Relaxed surfaces of NaThS2 (R-3m)

Miller indices refer to the conventional cell with roughly a = 4.0 Å, c = 20.1 Å. A slab's termination, or an adsorbate's site, needn't be the most stable one. Unless it was free, the lattice is the bulk crystal's, which may come from another functional.

A (0001) slab (4 Na, 8 S and 4 Th atoms), relaxed in r2SCAN+rVV10:
16
Lattice="3.9934 0 0 0 6.9167 0 0 0 29.2141" pbc="T T F"
Na 0 0.071 8.165
S 1.997 5.747 9.444
S 0 2.318 9.636
Th 1.997 1.089 11.238
Th 0 4.672 11.179
S 1.997 3.447 12.836
S 0 0.009 12.929
Na 0 2.343 14.607
Na 1.997 5.726 14.607
S 1.997 1.144 16.285
S 0 4.623 16.378
Th 0 0.064 17.976
Th 1.997 3.397 18.035
S 1.997 5.752 19.578
S 0 2.323 19.77
Na 1.997 1.081 21.049

A (0001) slab (2 Na, 4 S and 2 Th atoms), relaxed in r2SCAN+rVV10 with the first 4 atoms held:
8
Lattice="3.9934 0 0 -1.9967 3.4583 0 0 0 27.4904" pbc="T T F"
Th 1.997 1.153 11.209
S 0 0 12.883
Na 0 2.306 14.607
S 1.997 1.153 16.331
Na 0 0 7.921
S 0 2.306 9.479
Th 0 0 18.026
S 0 2.306 19.529

A (10-14) slab (4 Na, 8 S and 4 Th atoms), relaxed in r2SCAN+rVV10:
16
Lattice="3.9934 0 0 0 8.2135 0 0 0 24.2332" pbc="T T F"
S 0 4.671 7.65
S 0 0.304 7.78
Na 1.997 2.49 7.838
Th 1.997 6.559 8.075
S 1.997 2.37 10.622
Na 0 4.352 10.659
S 1.997 6.445 10.74
Th 0 0.351 10.778
Th 1.997 2.037 13.455
S 0 4.158 13.493
S 0 0.019 13.612
Na 1.997 6.251 13.574
Th 0 4.043 16.158
Na 0 8.112 16.395
S 1.997 2.085 16.453
S 1.997 5.931 16.583

A (10-17) slab (10 Na, 20 S and 10 Th atoms), relaxed in r2SCAN+rVV10:
40
Lattice="3.9934 0 0 0 21.1013 0 0 0 26.7599" pbc="T T F"
Na 0 20.776 8.071
S 1.997 18.993 8.202
S 0 8.28 8.402
Th 1.997 6.546 9.084
Th 0 17.255 9.236
S 0 4.612 9.27
S 1.997 15.316 9.379
Na 0 13.343 10.04
Na 1.997 2.709 10.156
S 1.997 11.325 10.546
S 0 0.72 10.593
Th 0 9.416 11.079
Th 1.997 19.759 11.092
S 1.997 7.327 11.638
S 0 17.853 11.889
Na 0 5.25 12.217
Na 1.997 15.828 12.286
S 1.997 3.301 12.864
S 0 13.87 12.897
Th 0 1.337 13.38
Th 1.997 11.888 13.38
S 0 9.906 13.863
S 1.997 20.475 13.896
Na 1.997 7.948 14.473
Na 0 18.526 14.543
S 0 5.923 14.871
S 1.997 16.449 15.122
Th 1.997 4.017 15.668
Th 0 14.36 15.68
S 0 1.955 16.167
S 1.997 12.451 16.213
Na 1.997 21.067 16.604
Na 0 10.433 16.72
S 1.997 8.46 17.381
Th 0 6.521 17.524
S 0 19.164 17.49
Th 1.997 17.23 17.675
S 0 15.495 18.358
S 1.997 4.783 18.558
Na 0 3 18.689

A (1 0 -1 10) slab (6 Na, 12 S and 6 Th atoms), relaxed in r2SCAN+rVV10:
24
Lattice="3.9934 0 0 0 13.3825 0 0 0 26.117" pbc="T T F"
S 0 2.282 7.92
Th 1.997 0.698 8.888
Na 0 7.317 8.924
S 1.997 5.61 9.348
S 0 12.196 9.352
Th 0 3.884 10.39
Na 1.997 10.465 10.552
S 1.997 1.899 11.276
S 0 8.571 11.378
Th 1.997 6.581 12.086
Na 0 13.364 12.233
S 1.997 11.546 13.041
S 0 4.815 13.076
Na 1.997 2.998 13.884
Th 0 9.78 14.031
S 1.997 7.791 14.739
S 0 1.08 14.841
Na 0 5.896 15.565
Th 1.997 12.478 15.727
S 1.997 4.165 16.765
S 0 10.752 16.769
Th 0 2.281 17.229
Na 1.997 9.044 17.193
S 1.997 0.697 18.197
